Relaxed structures from a DFT study of gaseous Rh(EtCp)(CO); name: carbonyl(ethylcyclopentadienyl)rhodium

They can include metastable forms and fragments. An ion may have rearranged or come apart. Learned potentials proposed many of the starting structures.

The cation of Rh(EtCp)(CO) (8 C, 9 H, 1 O and 1 Rh atoms, charge +1, doublet), relaxed in ωB97X-D3(BJ):
19
pbc="F F F"
Rh 0.452 1.697 -0.265
C 0.172 0.593 1.564
C 0.148 -0.318 0.408
C -1.003 -1.202 0.032
C -1.066 -1.574 -1.447
C 1.453 -0.295 -0.171
C 2.222 0.676 0.54
C 1.466 1.149 1.665
H -0.662 0.76 2.247
H -0.905 -2.113 0.649
H -1.939 -0.723 0.361
H -1.15 -0.678 -2.085
H -1.942 -2.208 -1.642
H -0.176 -2.137 -1.765
H 1.776 -0.853 -1.049
H 3.248 0.966 0.305
H 1.8 1.878 2.405
C -1.4 2.113 -0.76
O -2.493 2.27 -0.991

The anion of Rh(EtCp)(CO) (8 C, 9 H, 1 O and 1 Rh atoms, charge -1, doublet), relaxed in ωB97X-D3(BJ):
19
pbc="F F F"
Rh 0.006 1.562 -0.85
C 0.521 0.513 1.168
C 0.56 -0.483 0.134
C -0.299 -1.719 0.046
C -1.785 -1.469 0.311
C 1.631 -0.15 -0.743
C 2.223 1.065 -0.272
C 1.567 1.453 0.933
H -0.17 0.53 2.011
H -0.176 -2.154 -0.96
H 0.073 -2.481 0.76
H -1.945 -1.052 1.319
H -2.37 -2.403 0.236
H -2.178 -0.737 -0.411
H 1.934 -0.721 -1.622
H 3.065 1.583 -0.735
H 1.804 2.322 1.547
C -1.677 2.03 -1.299
O -2.784 2.314 -1.574
